Relaxed structures: Pm-3m TiRu(110) on F-43m SiGe(110)

3 cells of TiRu(110) on 2 of SiGe(110), with [1-11] along [001]; the film is strained by +4.2% and +4.2% in the plane and −2.9% along its normal. The learned potential PET-MAD placed the film on the substrate, for up to three pairs of terminations. DFT then relaxed up to 6 Å on each side of the interface, with the rest of the substrate held and the rest of the film rigid, and the same atoms of each slab alone.

The interface (24 Ge, 4 H, 18 Ru, 24 Si and 18 Ti atoms), relaxed in r2SCAN+rVV10:
88
Lattice="0 5.5305 0 -7.8213 0 0 0 0 50.4" pbc="T T F"
H -7.807 0.519 7.602
H -3.897 0.519 7.602
H -5.859 3.64 7.573
H -1.949 3.64 7.573
Si -7.814 1.399 8.81
Si -3.903 1.399 8.81
Ge -5.858 2.748 8.825
Ge -1.948 2.748 8.825
Ge -7.814 0.002 10.745
Ge -3.903 0.002 10.745
Si -5.86 4.153 10.744
Si -1.95 4.153 10.744
Si -7.819 1.384 12.698
Si -3.908 1.384 12.698
Ge -5.862 2.767 12.7
Ge -1.952 2.767 12.7
Ge -3.911 0 14.653
Ge 0 0 14.653
Si -5.866 4.148 14.653
Si -1.955 4.148 14.653
Si -3.911 1.383 16.609
Si 0 1.383 16.609
Ge -5.866 2.765 16.609
Ge -1.955 2.765 16.609
Ge -3.911 0 18.564
Ge 0 0 18.564
Si -5.866 4.148 18.564
Si -1.955 4.148 18.564
Si -3.911 1.383 20.519
Si 0 1.383 20.519
Ge -5.866 2.765 20.519
Ge -1.955 2.765 20.519
Ge -3.911 0 22.475
Ge 0 0 22.475
Si -5.866 4.148 22.475
Si -1.955 4.148 22.475
Si -3.911 1.383 24.43
Si 0 1.383 24.43
Ge -5.866 2.765 24.43
Ge -1.955 2.765 24.43
Ge 0 0.003 26.382
Si -5.87 4.146 26.395
Si -1.95 4.151 26.384
Ge -3.911 5.524 26.384
Si -3.914 1.409 28.313
Si -0.005 1.373 28.342
Ge -1.955 2.778 28.343
Ge -5.869 2.752 28.354
Ge -3.91 0.099 30.281
Ge -0.029 0.056 30.326
Si -5.85 4.077 30.344
Si -1.985 4.021 30.39
Ti -2.216 0.344 32.34
Ti -4.895 2.085 32.325
Ti -7.573 3.829 32.348
Ru -7.417 1.245 32.497
Ru -2.351 2.941 32.494
Ru -4.895 4.817 32.476
Ti -6.19 0.228 34.454
Ru -3.591 1.144 34.467
Ti -0.967 2.073 34.483
Ru -6.181 3.016 34.478
Ti -3.589 3.937 34.466
Ru -0.978 4.844 34.477
Ti -2.282 0.234 36.571
Ru -7.494 1.161 36.579
Ti -4.888 2.079 36.565
Ru -2.281 2.997 36.579
Ti -7.491 3.926 36.569
Ru -4.887 4.846 36.584
Ru -3.582 1.157 38.635
Ru -6.189 3 38.635
Ru -0.975 4.844 38.635
Ti -6.192 0.236 38.655
Ti -0.977 2.08 38.655
Ti -3.584 3.924 38.655
Ti -2.276 0.234 40.819
Ru -7.492 1.157 40.752
Ti -4.883 2.077 40.819
Ru -2.277 3 40.752
Ti -7.491 3.921 40.819
Ru -4.885 4.844 40.752
Ru -3.576 1.155 42.7
Ru -6.184 2.999 42.7
Ru -0.969 4.842 42.7
Ti -6.183 0.236 42.827
Ti -0.969 2.08 42.827
Ti -3.576 3.923 42.827

The strained slab of Pm-3m TiRu(110) alone (18 Ru and 18 Ti atoms), relaxed in r2SCAN+rVV10:
36
Lattice="0 5.5305 0 -7.8213 0 0 0 0 24" pbc="T T F"
Ti -2.289 0.229 6.828
Ti -4.9 2.074 6.829
Ti -7.507 3.919 6.827
Ru -7.479 1.174 6.942
Ru -2.261 3.022 6.941
Ru -4.871 4.862 6.941
Ti -6.191 0.238 8.846
Ti -0.976 2.082 8.846
Ti -3.583 3.926 8.846
Ru -3.581 1.165 8.884
Ru -6.188 3.008 8.884
Ru -0.974 4.852 8.885
Ti -2.278 0.241 10.965
Ru -7.491 1.164 10.975
Ti -4.885 2.084 10.965
Ru -2.277 3.008 10.975
Ti -7.492 3.927 10.966
Ru -4.884 4.851 10.975
Ti -6.19 0.243 13.047
Ru -3.58 1.163 13.026
Ti -0.976 2.087 13.047
Ru -6.187 3.007 13.026
Ti -3.583 3.93 13.047
Ru -0.973 4.851 13.026
Ru -7.49 1.164 15.143
Ru -2.276 3.007 15.143
Ru -4.883 4.851 15.143
Ti -2.275 0.241 15.21
Ti -4.882 2.084 15.21
Ti -7.489 3.928 15.21
Ru -3.575 1.162 17.091
Ru -6.182 3.005 17.091
Ru -0.968 4.849 17.091
Ti -6.181 0.243 17.219
Ti -0.967 2.087 17.219
Ti -3.574 3.93 17.219
